Relaxed point defects in YHf2N3 (P-3m1)

Each is one defect in a periodic cell, named by the atoms that it adds and removes. Nearby atoms may have rearranged, and its site needn't be the most stable one. Unless it was free, the lattice is the bulk crystal's, which may come from another functional.

Cr in place of one Y atom (CrHf18N27Y8, net moment 4.1 μB), relaxed in r2SCAN:
54
Lattice="9.7859 0 0 -4.8929 8.4748 0 4.8929 2.8249 8.0901" pbc="T T T"
Cr 4.898 8.478 0.426
N 1.64 0.947 1.521
N 4.898 0.937 1.507
N 8.156 0.946 1.52
N 0.005 3.766 1.515
N 3.261 3.773 1.507
N 6.534 3.773 1.506
N -1.629 6.596 1.515
N 1.639 6.596 1.515
N 4.897 6.59 1.521
Hf 3.27 1.888 2.74
Hf 6.526 1.888 2.74
Hf 9.791 1.878 2.736
Hf 1.639 4.709 2.726
Hf 4.898 4.707 2.74
Hf 8.156 4.709 2.725
Hf 0.005 7.54 2.726
Hf 3.274 7.54 2.735
Hf 6.521 7.54 2.736
N 1.639 2.834 4.041
N 4.898 2.828 4.029
N 8.156 2.834 4.041
N 3.263 5.647 4.041
N 6.532 5.647 4.041
N 0.005 5.652 4.042
N -1.62 8.477 4.041
N 1.629 8.477 4.04
N 4.897 8.477 4.037
Hf 4.898 6.614 5.338
Hf 3.284 9.409 5.338
Hf 6.511 9.409 5.338
Hf 3.296 3.753 5.369
Hf 6.499 3.752 5.369
Hf 9.791 3.761 5.352
Hf 1.643 6.598 5.352
Hf 8.153 6.598 5.352
Hf 0.005 9.453 5.369
N 4.898 4.729 6.517
N 1.651 10.352 6.517
N 8.144 10.352 6.517
N 8.152 4.707 6.572
N 11.429 4.707 6.572
N 3.259 7.532 6.578
N 6.536 7.532 6.578
N 9.79 7.544 6.572
N 4.898 10.369 6.578
Y 8.111 2.824 8.081
Y 11.47 2.824 8.08
Y 3.294 5.613 8.08
Y 6.501 5.613 8.081
Y 9.791 5.652 8.086
Y 1.615 8.521 8.081
Y 4.898 8.477 8.082
Y 8.18 8.521 8.081

Cr in place of one Hf atom (CrHf17N27Y9, net moment 2.6 μB), relaxed in r2SCAN:
54
Lattice="9.7859 0 0 -4.8929 8.4748 0 4.8929 2.8249 8.0901" pbc="T T T"
Y 9.786 0.007 0.016
Y 1.625 2.821 0.016
Y 4.893 2.822 0.003
Y 8.161 2.821 0.016
Y -3.26 5.651 0.003
Y 3.26 5.651 0.003
N 4.893 0.945 1.518
N 3.259 3.765 1.522
N 6.527 3.765 1.522
N -1.634 6.59 1.518
N 1.634 6.59 1.518
N 4.893 6.595 1.522
N 1.602 0.958 1.558
N 8.184 0.958 1.558
N 0 3.733 1.558
Hf 3.242 1.883 2.738
Hf 6.544 1.883 2.738
Cr 9.786 1.883 2.694
Hf 1.621 4.692 2.738
Hf 4.893 4.708 2.742
Hf 8.165 4.692 2.738
Hf 0 7.533 2.73
Hf 3.271 7.551 2.738
Hf 6.515 7.551 2.738
N 4.893 2.822 4.048
N 8.186 2.807 4.021
N 11.386 2.807 4.021
N 0 5.648 4.041
N 3.26 5.651 4.048
N 6.526 5.651 4.048
N -1.633 8.476 4.041
N 1.633 8.476 4.041
N 4.893 8.511 4.021
Hf 9.786 3.753 5.337
Hf 3.274 9.423 5.337
Hf 6.512 9.423 5.337
Hf 3.282 3.778 5.368
Hf 6.504 3.778 5.368
Hf 1.636 6.588 5.352
Hf 4.893 6.568 5.368
Hf 8.149 6.588 5.352
Hf 0 9.423 5.352
N 4.893 4.708 6.588
N 8.154 4.704 6.566
N 11.418 4.704 6.566
N 3.267 7.534 6.566
N 6.519 7.534 6.566
N 9.786 7.533 6.566
N 1.634 10.362 6.566
N 4.893 10.358 6.574
N 8.151 10.362 6.566
Y 8.157 2.824 8.076
Y 11.415 2.824 8.076
Y 4.893 8.478 8.076

Cr in place of one N atom (CrHf18N26Y9, net moment 2.6 μB), relaxed in r2SCAN:
54
Lattice="9.7859 0 0 -4.8929 8.4748 0 4.8929 2.8249 8.0901" pbc="T T T"
Y 3.268 0.006 0.002
Y 6.527 0.006 0.002
Y -1.63 2.828 0.002
Y 1.639 2.828 0.002
Y 4.898 2.828 0.002
Y -3.259 5.649 0.002
Y 3.268 5.65 0.002
Y 4.898 8.477 0.073
N 1.698 0.98 1.451
N 4.898 0.959 1.524
N 8.097 0.98 1.451
N 0.005 3.805 1.498
N 3.279 3.762 1.524
N 6.516 3.762 1.525
N 4.897 6.522 1.451
N -1.595 6.576 1.498
N 1.605 6.576 1.498
Hf 3.237 1.869 2.74
Hf 6.558 1.869 2.74
Hf 9.79 1.967 2.686
Hf 1.642 4.707 2.734
Hf 4.898 4.745 2.74
Hf 8.153 4.707 2.734
Hf 0.005 7.543 2.734
Hf 3.196 7.495 2.686
Hf 6.599 7.495 2.686
N 4.897 2.827 4.043
N 1.678 2.901 4.046
N 8.117 2.901 4.047
N 3.224 5.579 4.046
N 6.571 5.579 4.047
N 0.004 5.652 4.05
N -1.542 8.477 4.046
N 1.55 8.477 4.047
Cr 4.898 8.477 4.048
Hf 9.79 3.735 5.353
Hf 3.26 3.773 5.359
Hf 6.535 3.773 5.359
Hf 4.898 6.512 5.408
Hf 1.665 6.611 5.353
Hf 8.13 6.611 5.353
Hf 0.005 9.412 5.359
Hf 3.195 9.46 5.408
Hf 6.6 9.46 5.408
N 4.898 4.675 6.595
N 8.172 4.718 6.569
N 11.409 4.718 6.569
N 3.204 7.5 6.642
N 6.591 7.499 6.643
N 9.79 7.522 6.569
N 1.605 10.379 6.596
N 4.897 10.433 6.643
N 8.191 10.379 6.595
Y 4.898 8.478 8.02
